Relaxed structures: amorphous Zn67Mg25Ge8 oxide

A learned potential made each cell by melting and quenching, and DFT then relaxed it at 0 K.

A cell of the glass, with its volume free (Ge4Mg12O52Zn32), relaxed in r2SCAN+rVV10:
100
Lattice="10.7253 0 0 0 10.7253 0 0 0 10.7253" pbc="T T T"
O 6.642 9.098 0.338
O 5.611 4.9 0.37
O 2.756 5.267 0.717
O 0.581 3.215 0.85
Zn 10.167 7.821 0.793
Zn 9.931 10.487 0.789
O 8.58 1.124 0.867
Zn 9.327 2.987 1.028
Mg 6.821 0.245 1.08
Zn 4.132 3.892 1.142
O 1.074 0.219 1.184
O 9.002 6.325 1.187
O 3.774 8.122 1.425
O 5.008 0.834 1.521
Zn 7.117 5.412 1.549
O 1.056 7.964 1.742
Zn 2.37 9.459 1.677
Zn 7.531 8.361 1.91
Mg 2.337 6.528 2.069
O 9.303 9.187 2.235
Zn 1.521 3.668 2.545
O 8.343 4.058 2.506
O 3.505 3.166 2.823
O 6.638 6.897 2.826
Zn 9.783 5.489 2.887
O 6.883 10.16 2.852
Zn 4.767 7.435 2.972
Zn 3.962 1.292 3.069
Zn 1.051 0.69 3.161
O 0.963 5.427 3.185
Zn 10.709 8.211 3.381
O 2.748 10.52 3.399
O 3.52 6.127 3.65
Mg 8.643 10.42 3.72
Zn 7.391 3.114 3.836
O 0.797 2.498 3.966
O 9.378 6.965 4.145
Mg 4.174 4.397 4.181
Ge 5.997 10.063 4.367
O 10.447 10.599 4.437
O 4.89 8.723 4.482
O 5.226 0.888 4.591
Zn 7.474 7.34 4.553
O 8.234 1.598 4.662
O 1.393 8.225 4.773
O 5.906 3.7 4.899
Mg 1.918 6.341 4.894
Zn 3.055 9.255 4.889
Mg 10.132 1.712 5.008
O 7.497 9.427 5.168
Zn 1.305 3.586 5.597
O 3.253 3.603 5.769
Mg 0.258 9.351 5.841
Zn 4.772 2.269 5.94
O 0.541 5.372 6.097
Zn 9.592 6.446 6.057
O 7.539 6.391 6.22
Zn 6.781 4.631 6.39
Zn 7.749 1.745 6.521
O 3.189 6.582 6.523
O 10.712 2.467 6.718
O 9.75 8.222 6.898
O 3.21 9.408 6.924
Zn 8.198 9.358 7.022
Zn 3.756 4.743 7.264
O 7.876 3.412 7.428
O 0.414 10.402 7.434
O 4.878 1.218 7.47
Ge 3.125 7.848 7.734
Zn 6.309 6.942 7.836
O 8.055 0.46 7.859
O 5.538 5.077 7.892
Zn 1.16 5.815 7.877
Mg 3.289 0.282 8.032
Ge 0.404 1.306 7.998
O 6.647 8.852 8.093
Zn 6.116 -0.001 8.255
Zn 9.546 3.637 8.331
O 1.548 7.667 8.537
Zn 10.714 8.787 8.546
O 1.966 1.517 8.704
O 2.637 4.87 8.793
O 4.343 7.519 9.021
O 10.612 5.018 9.142
O 10.131 1.814 9.329
Mg 6.668 4.545 9.421
O 7.544 6.413 9.36
Mg 8.162 1.637 9.621
Zn 7.757 8.331 9.689
O 3.916 10.414 9.834
O 6.24 1.201 9.969
Zn 3.944 5.84 9.997
Zn 9.088 5.568 10.138
O 9.613 9.009 10.083
O 8.275 3.653 10.167
Mg 1.43 4.472 10.279
Ge 4.567 1.161 10.588
Zn 4.763 8.741 10.599
Mg 1.491 1.682 10.666
O 3.402 2.45 10.686

A cell of the glass, with its volume free (Ge4Mg12O52Zn32), relaxed in r2SCAN+rVV10:
100
Lattice="10.6793 0 0 0 10.6793 0 0 0 10.6793" pbc="T T T"
Zn 5.544 0.278 0.085
Zn 8.539 1.698 0.245
Zn 3.113 2.462 0.442
O 1.307 3.238 0.364
Zn 6.225 3.584 0.355
Zn 0.562 4.977 0.389
Zn 10.226 7.608 0.402
O 1.277 6.708 0.483
Zn 7.834 6.081 0.614
Mg 2.479 9.953 0.619
O 9.352 4.902 0.874
O 8.588 10.584 1.041
Zn 4.046 5.058 1.138
O 5.804 9.346 1.171
Zn 4.826 7.64 1.445
O 1.288 0.654 1.791
O 6.597 6.758 1.819
Mg 10.44 10.02 1.848
Mg 0.45 2.394 1.915
Zn 7.494 8.572 1.924
O 9.117 2.339 2.104
Zn 2.15 7.138 2.146
O 9.439 8.289 2.056
O 3.206 8.818 2.114
O 6.182 3.896 2.369
O 5.859 1.058 2.47
O 3.534 2.825 2.466
Zn 7.826 0.928 2.625
O 3.787 6.093 2.621
Zn 9.323 4.205 2.773
Mg 4.962 9.914 2.893
Ge 5.192 2.575 3.051
O 0.624 3.826 3.308
Mg 6.781 5.606 3.313
Zn 2.068 0.472 3.54
O 6.5 8.815 3.639
Zn 9.928 7.457 3.725
O 8.758 5.767 3.776
O 1.151 7.026 3.78
O 0.703 9.736 3.904
Zn 2.43 3.238 4.065
Zn 2.447 8.682 4.303
O 3.713 10.325 4.311
O 8.081 0.313 4.472
Zn 0.935 5.275 4.538
Zn 4.037 5.899 4.474
O 5.067 2.568 4.795
Ge 7.524 9.334 4.923
O 2.169 1.664 5.12
O 5.983 5.84 5.127
O 9.073 8.543 5.17
Zn 10.16 10.271 5.207
O 2.825 4.657 5.388
O 7.782 3.711 5.52
O 3.549 7.555 5.528
Mg 8.279 5.522 5.632
Zn 4.013 1.008 5.66
Zn 8.177 1.925 5.659
Mg 5.906 3.95 5.896
Mg 5.411 7.473 6.225
O 9.942 1.135 6.308
O 0.533 5.98 6.318
O 6.521 9.076 6.31
Zn 1.105 1.459 6.69
Zn 2.424 6.524 6.657
Zn 3.099 3.902 7.306
O 7.283 1.367 7.358
O 8.687 6.292 7.355
O 4.529 0.775 7.484
Mg 6.197 10.466 7.537
O 5.054 3.862 7.623
Ge 10.375 6.261 7.812
Mg 9.045 1.077 8.045
O 2.058 2.477 8.013
O 1.304 10.499 7.971
O 5.612 6.969 8.086
O 2.881 5.688 8.291
Zn 5.827 2.27 8.36
O 0.508 7.713 8.46
Mg 3.12 0.197 8.683
Zn 7.385 6.817 8.68
O 9.307 9.966 8.697
Ge 0.286 9.455 8.911
O 10.539 4.961 8.994
Mg 4.818 5.325 9.009
Zn 0.717 2.99 9.194
O 6.279 9.732 9.286
O 9.535 2.384 9.399
Zn 4.949 8.315 9.424
O 3.12 8.991 9.513
Zn 8.8 4.177 9.625
Zn 2.51 7.113 9.627
O 7.048 4.94 9.786
O 8.51 7.552 10.107
Zn 7.999 9.48 10.115
O 6.643 1.883 10.232
O 3.625 0.738 10.543
O 4.36 3.848 10.462
O 4.323 6.645 10.522
O 0.552 9.404 10.668

A cell of the glass, with its volume free (Ge4Mg12O53Zn33), relaxed in r2SCAN+rVV10:
102
Lattice="10.5513 0 0 0 10.5513 0 0 0 10.5513" pbc="T T T"
Mg 10.244 8.704 0.14
Ge 5.856 1.855 0.309
O 7.359 2.776 0.284
Zn 2.419 6.473 0.297
Zn 0.521 1.225 0.371
O 5.551 5.69 0.363
Zn 2.849 9.79 0.373
Zn 9.638 5.789 0.47
Zn 5.369 7.614 0.586
O 4.465 2.705 0.926
O 0.606 7.015 0.902
O 3.503 8.047 0.903
O 0.996 9.972 0.915
O 2.447 4.65 1.098
O 8.656 9.691 1.438
O 5.972 0.486 1.606
Zn 4.491 4.611 1.694
Zn 8.169 7.824 1.803
Mg 7.767 3.492 2.016
O 9.327 4.603 1.974
O 3.135 0.423 2.084
O 0.673 2.259 2.074
Zn 0.836 4.265 2.15
O 6.344 7.684 2.328
Zn 7.852 0.186 2.79
Zn 0.603 6.982 2.815
Zn 1.272 9.877 2.831
Ge 4.692 0.339 2.891
Zn 3.55 7.793 2.875
Zn 2.348 2.008 3.022
O 6.215 4.124 2.989
O 4.132 6.005 3.059
Zn 6.17 5.973 3.171
O 8.009 2.023 3.283
O 9.223 7.315 3.317
Zn 9.911 1.828 3.466
O 1.835 8.212 3.683
Zn 9.188 5.386 3.782
O 4.575 9.369 3.828
O 0.663 5.303 3.86
O 10.445 10.484 4.046
O 4.987 1.522 4.128
O 2.86 3.434 4.229
Zn 6.256 8.363 4.168
O 7.621 9.659 4.448
Mg 6.44 2.791 4.451
Mg 9.436 8.852 4.532
Mg 4.04 5.093 4.728
O 2.592 0.863 4.859
O 10.471 2.596 5.175
O 5.96 6.584 5.152
Mg 1.213 4.168 5.39
O 8.246 4.71 5.362
Ge 3.57 2.337 5.543
Mg 1.674 7.39 5.493
Zn 0.79 0.856 5.569
O 4.95 3.658 5.819
Mg 3.931 10.037 5.762
O 10.322 7.73 5.878
O 2.843 5.849 6.045
Zn 7.124 0.125 6.061
Zn 8.797 2.908 6.067
O 7.102 2.003 6.166
Zn 6.576 5.131 6.449
Zn 9.369 6.015 6.373
O 2.796 8.629 6.621
Zn 6.306 7.755 6.733
O 5.656 9.531 6.742
O 2.207 2.966 6.787
O 4.201 1.237 6.862
O 0.319 5.004 7.011
O 8.747 10.185 7.144
O 8.033 7.094 7.438
O 0.841 0.431 7.505
Zn 9.478 8.421 7.509
Mg 5.674 2.511 7.565
Zn 3.046 4.61 7.573
Zn 3.593 7.119 7.554
O 9.373 2.408 8.003
Ge 9.731 0.691 8.129
O 6.827 4.123 8.097
O 5.376 6.602 8.061
Zn 1.78 9.251 8.146
Mg 2.669 1.489 8.187
Mg 0.449 3.503 8.311
Zn 0.517 6.214 8.614
Zn 5.094 9.981 8.609
O 4.118 3.479 8.748
O 0.32 8.189 8.83
O 2.471 6.087 8.902
O 3.202 10.277 9.103
Mg 8.28 3.583 9.244
Zn 5.394 4.923 9.212
Zn 7.149 7.139 9.206
O 5.957 1.125 9.267
O 9.903 4.717 9.472
O 1.453 2.3 9.572
O 9.493 0.225 9.796
O 6.231 8.857 9.794
Zn 2.919 3.336 10.332
Zn 7.671 9.978 10.364
O 8.567 7.355 10.495

A cell of the glass, with its volume free (Ge4Mg12O52Zn32), relaxed in r2SCAN+rVV10:
100
Lattice="10.5413 0 0 0 10.5413 0 0 0 10.5413" pbc="T T T"
Zn 8.325 6 0.134
O 3.276 0.471 0.232
O 1.126 2.663 0.437
Mg 0.709 6.989 0.366
O 2.292 5.402 0.541
O 8.73 4.196 0.734
O 4.472 3.243 0.789
O 6.522 6.344 0.84
Zn 1.964 9.642 0.797
Zn 10.326 1.278 0.865
Zn 0.107 4.253 0.891
Ge 3.385 6.705 1.079
Mg 7.625 2.6 1.421
Zn 2.656 3.58 1.422
Zn 6.711 9.931 1.417
Zn 5.65 4.639 1.54
Zn 4.511 1.377 1.585
O 9.728 6.721 1.64
O 2.117 7.815 1.677
O 8.561 9.312 1.811
O 6.396 1.182 1.991
O 0.819 0.001 2.062
O 9.172 1.751 2.329
O 4.309 5.968 2.386
O 5.273 9.055 2.431
Zn 5.956 7.231 2.529
Mg 8.735 5.051 2.675
Ge 9.015 7.887 2.729
O 7.013 4.052 2.786
O 0.09 4.442 2.945
Zn 2.005 1.02 3.165
O 2.485 2.899 3.214
Mg 9.647 0.023 3.27
O 4.025 0.706 3.375
O 7.781 6.896 3.502
Mg 1.527 7.965 3.559
Zn 10.137 2.745 3.691
Zn 6.553 1.064 3.891
O 10.172 8.513 3.902
Ge 4.476 9.452 4.017
Mg 1.727 4.443 4.258
O 2.745 9.226 4.325
O 8.104 0.146 4.539
Zn 3.937 6.135 4.499
O 1.977 6.384 4.515
O 5.09 7.643 4.52
Mg 3.924 2.417 4.612
O 0.244 1.015 4.705
Zn 6.943 3.899 4.705
O 5.864 2.35 5.148
O 8.829 3.326 5.143
O 3.814 4.348 5.121
Mg 6.846 7.233 5.276
O 5.387 10.115 5.44
Zn 1.604 10.344 5.564
Zn 9.01 1.47 5.705
O 6.768 5.426 5.881
Zn 9.725 8.168 5.915
O 2.931 1.253 5.955
O 1.203 3.875 6.054
Zn 7.238 9.957 6.17
Zn 1.447 6.639 6.361
O 7.94 8.256 6.442
Zn 9.892 4.291 6.51
O 0.916 8.77 6.53
O 10.074 6.266 6.6
Zn 4.157 0.124 6.918
Zn 6.196 2.145 7.003
Zn 1.635 2.304 6.976
Zn 3.465 4.348 6.982
O 7.88 0.953 7.333
Ge 6.422 5.377 7.591
O 5.437 3.922 7.799
O 2.637 6.01 7.755
O 9.808 3.132 8.108
O 5.664 6.862 8.094
O 3.449 9.265 8.12
O 1.121 0.806 8.211
Zn 9.381 6.567 8.33
Zn 1.453 9.384 8.298
O 5.195 1.101 8.355
Zn 9.779 1.251 8.354
Mg 3.826 7.372 8.37
O 2.854 3.257 8.61
O 7.852 5.223 8.58
Zn 1.668 4.782 9.047
Mg 7.135 0.707 9.263
Mg 4.974 2.864 9.43
Zn 8.414 3.497 9.351
Zn 2.168 1.702 9.638
O 8.42 7.665 9.619
Zn 4.493 10.038 9.599
O 0.064 5.609 9.693
Mg 6.349 7.641 9.831
O 9.093 0.523 10.015
O 6.909 2.507 10.025
O 0.747 8.765 10.007
O 6.316 9.618 10.076
O 4.168 7.54 10.317
Zn 9.331 9.188 10.27

A cell of the glass, with its volume free (Ge3Mg12O50Zn32), relaxed in r2SCAN+rVV10:
97
Lattice="10.6034 0 0 0 10.6034 0 0 0 10.6034" pbc="T T T"
Zn 0.06 9.877 0.098
O 10.133 5.036 0.26
O 5.042 6.147 0.463
O 2.232 5.903 0.587
O 10.475 8.197 0.848
Zn 1.178 4.18 0.937
Mg 8.296 4.611 1.027
Zn 6.391 7.543 1.04
O 2.712 9.004 0.98
O 4.255 3.181 1.434
Mg 3.559 7.178 1.434
O 0.726 0.387 1.636
O 6.35 0.674 1.623
Zn 8.398 0.693 1.588
O 7.916 6.562 1.736
O 9.083 2.514 1.946
Zn 4.903 4.932 2.015
Zn 9.189 8.022 2.196
O 5.096 8.302 2.214
Zn 5.826 2.396 2.3
Ge 2.001 9.97 2.253
Mg 4.929 10.16 2.441
O 6.811 4.133 2.494
O 3.238 0.513 2.77
Zn 0.082 1.775 2.804
O 1.331 3.335 2.78
O 8.74 9.906 2.846
Zn 3.126 2.523 2.902
O 3.939 6.139 3.16
Zn 7.45 5.789 3.449
Zn 8.177 2.981 3.563
O 1.538 9.046 3.669
Zn 0.301 4.498 3.901
O 4.774 2.379 3.999
O 9.818 7.522 4.036
Mg 4.954 7.786 4.131
Mg 7.258 10.412 4.071
O 9.04 4.596 4.303
O 5.42 9.862 4.341
Mg 10.17 9.579 4.362
O 0.043 1.056 4.738
Mg 1.034 7.345 4.738
O 7.495 1.748 4.837
O 6.602 6.814 4.82
Zn 3.309 5.565 4.856
Zn 4.589 0.805 5.099
O 1.348 5.445 5.149
Zn 8.348 7.648 5.247
Mg 5.911 3.116 5.449
Zn 2.586 9.297 5.449
O 8.41 9.678 5.42
O 3.272 7.528 5.601
O 4.617 4.622 5.811
Zn 8.971 0.974 5.851
Zn 1.525 1.412 5.872
O 0.689 8.823 6.093
O 3.07 0.306 6.247
Zn 8.753 4.679 6.203
Zn 6.018 5.842 6.454
O 7.079 4.122 6.749
O 5.139 2.077 6.91
Zn 1.196 4.608 6.988
O 1.855 2.766 7.134
O 8.268 7.455 7.188
Zn 7.755 9.344 7.229
Zn 3.765 3.637 7.296
O 10.024 5.095 7.527
O 5.866 9.546 7.488
Mg 2.612 7.26 7.573
O 9.241 0.088 7.652
Zn 4.594 0.474 7.737
Zn 9.946 7.063 7.788
Zn 0.487 9.527 7.821
O 2.69 5.374 7.903
O 5.682 6.64 8.173
Mg 6.424 3.077 8.33
Ge 5.383 8.291 8.641
O 0.868 7.63 8.672
O 3.638 8.482 8.703
O 9.855 2.458 8.848
Zn 1.194 2.016 8.905
Ge 8.787 1.102 9.049
O 7.066 1.376 9.014
O 4.721 3.818 9.095
O 1.195 0.034 9.205
Zn 9.372 4.325 9.206
Zn 5.985 5.353 9.633
O 4.269 0.618 9.688
Zn 3.124 4.993 9.747
O 7.519 4.232 9.806
Mg 2.884 9.842 9.845
O 6.251 8.803 10.098
O 2.075 3.14 10.155
Zn 6.139 0.17 10.299
Zn 3.901 2.426 10.299
O 8.922 0.078 10.44
Mg 0.609 6.748 10.508

A cell of the glass, with its volume free (Ge4Mg12O52Zn32), relaxed in r2SCAN+rVV10:
100
Lattice="10.6445 0 0 0 10.6445 0 0 0 10.6445" pbc="T T T"
O 1.385 5.69 0.068
O 4.498 7.027 0.25
O 5.483 1.203 0.353
Zn 9.01 9.342 0.37
O 2.604 1.005 0.801
Zn 2.016 2.841 0.844
O 2.105 8.613 0.821
Zn 5.226 3.023 0.954
Mg 9.193 3.136 0.996
Zn 1.238 10.344 1.233
O 9.385 5.132 1.341
Mg 5.944 5.773 1.373
Zn 6.419 10.245 1.512
O 6.818 3.873 1.635
O 4.684 9.371 1.596
Mg 3.399 7.559 2.031
Mg 0.628 5.467 2.1
Zn 3.806 0.337 2.153
O 8.292 9.673 2.161
O 4.175 5.527 2.268
O 1.78 3.927 2.437
O 9.149 2.273 2.743
O 4.266 2.721 2.758
O 7.054 6.591 2.766
O 1.534 7.004 2.936
O 0.471 10.442 2.993
Zn 7.13 2.487 3.072
Ge 3.384 4.196 3.082
Zn 8.106 4.997 3.055
Mg 9.272 0.406 3.162
O 6.279 0.767 3.329
Zn 8.03 8.18 3.305
Mg 0.74 8.637 3.639
O 3.992 7.797 3.903
O 3.261 0.259 4.039
O 10.085 5.011 3.968
Zn 5.703 6.993 4.139
Zn 4.68 1.561 4.32
O 9.717 7.837 4.345
O 7.689 3.748 4.477
Zn 2.611 6.577 4.489
Zn 1.406 0.66 4.552
Mg 9.613 3.108 4.666
O 3.237 4.735 4.777
O 6.857 8.519 4.851
Zn 6.83 10.415 4.948
Zn 3.977 9.387 4.985
O 8.773 0.301 5.138
O 0.922 2.43 5.193
Ge 10.073 6.283 5.164
O 1.027 9.439 5.502
O 5.221 2.68 5.697
O 5.98 6.072 5.848
Zn 1.785 4.131 5.854
Zn 6.488 4.228 5.878
O 1.098 6.31 5.864
Zn 9.773 9.434 5.937
O 5.25 0.054 6.239
Mg 7.318 7.475 6.446
O 8.965 6.225 6.498
O 3.532 8.193 6.529
Mg 1.66 8.053 6.732
O 9.419 2.994 6.79
Zn 8.835 1.158 6.915
Zn 4.49 6.577 6.905
Ge 5.694 1.785 7.162
Zn 0.635 2.299 7.171
O 8.706 8.701 7.362
O 6.498 3.426 7.723
Zn 4.516 9.496 7.658
O 7.125 0.823 7.849
O 1.795 3.772 7.81
O 0.019 0.65 7.908
O 5.997 8.122 7.972
O 4.3 1.853 8.221
Mg 9.71 7.187 8.169
Zn 8.337 3.687 8.28
Mg 3.765 3.713 8.444
O 0.837 8.035 8.436
Zn 7.347 9.501 8.446
O 4.177 5.613 8.502
Zn 1.15 9.937 8.855
O 9.456 5.242 9.047
O 3.25 9.98 9.054
Zn 0.696 4.43 9.348
Zn 5.64 6.767 9.304
Zn 10.144 1.414 9.689
Mg 3.835 1.075 9.912
Zn 7.044 1.267 9.902
O 8.49 2.466 9.911
O 9.531 7.546 10.348
Zn 1.002 7.55 10.344
O 7.347 9.972 10.276
Zn 3.307 5.538 10.443
O 7.066 6.02 10.387
O 10.585 10.321 10.441
O 3.656 3.561 10.466
Zn 3.855 8.899 10.53
O 0.326 2.941 10.579
Ge 8.784 5.957 10.552
